Relaxed structures from a DFT study of these cases:
- perovskite CaTiO3 with 2 Zr for Ti in 8 formula units; one quasi-random cell, stress-free
- perovskite CaZrO3; stress-free

They can include metastable forms, forms that only their symmetry keeps from distorting, and reference structures, such as a clean host or a free molecule. Many lattices were held, and may come from another functional. Learned potentials proposed many of the starting structures, and made any amorphous part.

A crystal, started in the perovskite structure (Ca4Ti3ZrO12), loosely relaxed in PBEsol with the lattice free:
{"group": "P2_1", "cell": {"a": 7.703, "b": 7.729, "c": 7.713, "beta": 91.42}, "sites": [["Ca", "2a", 0.2112, 0.0055, 0.2571], ["Ca", "2a", 0.2267, 0.002, 0.7841], ["Ca", "2a", 0.2585, 0.5029, 0.7263], ["Ca", "2a", 0.2735, 0.5014, 0.2199], ["O", "2a", 0.0254, 0.4999, 0.0405], ["O", "2a", 0.0411, 0.287, 0.7524], ["O", "2a", 0.0423, 0.7133, 0.7512], ["O", "2a", 0.0633, 0.9949, 0.5235], ["O", "2a", 0.2392, 0.6881, 0.4581], ["O", "2a", 0.2394, 0.3025, 0.457], ["O", "2a", 0.2476, 0.2146, 0.0432], ["O", "2a", 0.2504, 0.7872, 0.0447], ["O", "2a", 0.4501, 0.4963, 0.9615], ["O", "2a", 0.4543, 0.8035, 0.759], ["O", "2a", 0.4562, 0.1908, 0.7592], ["O", "2a", 0.4617, 0.9982, 0.421], ["Ti", "2a", 0.0049, 0.7626, 0.5077], ["Ti", "2a", 0.0063, 0.257, 0.9953], ["Ti", "2a", 0.4962, 0.7637, 0.0044], ["Zr", "2a", 0.4993, 0.749, 0.4998]]}

A crystal, started in the perovskite structure (8 Ca, 24 O, 6 Ti and 2 Zr atoms), loosely relaxed in PBEsol with the lattice free:
40
Lattice="7.7137 -0.0179 -0.0956 -0.0179 7.6822 0.0156 -0.0957 0.0156 7.7586" pbc="T T T"
Ca 3.628 7.628 0.121
Ca 7.415 7.643 0.153
O 3.838 2.262 1.418
O 5.459 -0.006 1.502
O 1.349 3.947 1.6
O 3.757 5.428 1.558
Zr 1.842 1.952 1.885
Ti 5.741 5.758 1.897
Ti 5.663 1.885 1.955
Ti 1.922 5.755 1.992
O 7.582 6.105 2.146
O 7.546 1.564 2.21
O 5.917 3.86 2.195
O 2.295 7.632 2.174
Ca 3.973 3.916 3.646
Ca 0.08 3.954 3.707
O 5.268 1.646 3.751
O 2.222 2.447 3.824
O 2.114 5.399 3.798
O 5.36 6.042 3.794
Ca 7.323 7.651 3.923
Ca 3.654 7.62 4.086
O 1.556 7.64 5.234
O 7.491 2.307 5.27
O 7.547 5.449 5.416
O 5.25 3.882 5.565
Ti 5.681 1.913 5.832
Zr 1.787 1.95 5.764
Ti 5.687 5.741 5.751
O 6.047 0.015 5.901
Ti 1.806 5.834 5.906
O 3.703 6.127 6.046
O 3.792 1.564 6.114
O 2.004 3.952 6.287
Ca -0.08 3.942 7.523
O 6.014 2.223 7.628
Ca 3.977 3.91 7.573
O 1.321 1.508 7.695
O 5.907 5.518 7.667
O 1.452 6.216 7.686

A crystal, started in the perovskite structure (8 Ca, 24 O, 6 Ti and 2 Zr atoms), relaxed in PBEsol with the lattice free:
40
Lattice="7.7164 -0.0951 0 -0.0952 7.6964 0.0008 0 0.0008 7.7295" pbc="T T T"
O 5.395 5.51 0.009
Ca -0.053 7.387 0.038
Ca 4.017 7.461 0.016
O 6.045 2.236 0.056
O 2.197 3.896 1.431
O 3.904 1.514 1.534
O 7.63 5.343 1.632
O 6.025 7.615 1.686
Zr 1.898 1.908 1.922
Ti 5.783 1.851 1.854
Ti 1.777 5.698 2.011
Ti 5.649 5.678 1.962
O 5.397 3.786 2.248
O 3.792 6.031 2.204
O 1.497 7.586 2.32
O 7.615 2.156 2.405
Ca 3.662 0.016 3.824
Ca 7.474 0.073 3.832
O 1.669 5.257 3.809
O 5.461 1.468 3.922
O 2.499 2.182 3.858
Ca 7.387 3.928 3.88
Ca 3.739 4.091 3.906
O 6.012 5.891 3.873
O 1.496 7.595 5.296
O 7.6 2.195 5.404
O 3.778 6.058 5.499
O 5.383 3.796 5.552
Ti 5.731 1.807 5.727
Zr 1.887 1.884 5.788
Ti 5.748 5.683 5.822
Ti 1.913 5.79 5.877
O 6.106 -0.075 6.114
O 7.615 5.37 6.07
O 2.197 3.904 6.183
O 3.889 1.551 6.271
O 1.286 1.607 7.723
Ca 4.035 3.612 7.7
Ca 0.126 3.776 7.689
O 2.022 6.232 7.673

A crystal, started in the perovskite structure (Ca4Ti3ZrO12), relaxed in r2SCAN+rVV10 with the lattice free:
{"group": "P2_1", "cell": {"a": 7.709, "b": 7.739, "c": 7.727, "beta": 91.3}, "sites": [["Ca", "2a", 0.2123, 0.5047, 0.2562], ["Ca", "2a", 0.2267, 0.5022, 0.7833], ["Ca", "2a", 0.258, 0.9956, 0.728], ["Ca", "2a", 0.2719, 0.9967, 0.2204], ["O", "2a", 0.025, 0.0012, 0.0384], ["O", "2a", 0.0405, 0.7837, 0.7528], ["O", "2a", 0.0428, 0.2132, 0.7512], ["O", "2a", 0.0627, 0.493, 0.5226], ["O", "2a", 0.2387, 0.8001, 0.4574], ["O", "2a", 0.2394, 0.1867, 0.4578], ["O", "2a", 0.2489, 0.289, 0.0433], ["O", "2a", 0.2493, 0.7188, 0.0443], ["O", "2a", 0.4515, 0.0068, 0.9614], ["O", "2a", 0.4537, 0.6988, 0.76], ["O", "2a", 0.4568, 0.31, 0.7585], ["O", "2a", 0.4618, 0.4993, 0.4219], ["Ti", "2a", 0.0022, 0.2521, 0.0057], ["Ti", "2a", 0.0052, 0.2599, 0.5075], ["Ti", "2a", 0.499, 0.2403, 0.9964], ["Zr", "2a", 0.4984, 0.249, 0.4994]]}

A crystal, started in the perovskite structure (Ca4Ti3ZrO12), relaxed in LDA with the lattice free:
{"group": "P2_1", "cell": {"a": 7.629, "b": 7.634, "c": 7.643, "beta": 91.54}, "sites": [["Ca", "2a", 0.2256, 0.9971, 0.2815], ["Ca", "2a", 0.2406, 0.9955, 0.7744], ["Ca", "2a", 0.275, 0.5019, 0.7151], ["Ca", "2a", 0.2909, 0.5047, 0.2428], ["O", "2a", 0.039, 0.4991, 0.0829], ["O", "2a", 0.0447, 0.3119, 0.7415], ["O", "2a", 0.0485, 0.6964, 0.7405], ["O", "2a", 0.0511, 0.0053, 0.5385], ["O", "2a", 0.2503, 0.2905, 0.4551], ["O", "2a", 0.2512, 0.7171, 0.4548], ["O", "2a", 0.2606, 0.1842, 0.043], ["O", "2a", 0.2613, 0.8023, 0.0449], ["O", "2a", 0.4356, 0.4946, 0.9767], ["O", "2a", 0.4556, 0.2112, 0.748], ["O", "2a", 0.4588, 0.7857, 0.7483], ["O", "2a", 0.4743, 0.001, 0.4592], ["Ti", "2a", 0.0018, 0.243, 0.5026], ["Ti", "2a", 0.4953, 0.2583, 0.9942], ["Ti", "2a", 0.4988, 0.252, 0.496], ["Zr", "2a", 0.0015, 0.2489, 0.0003]]}
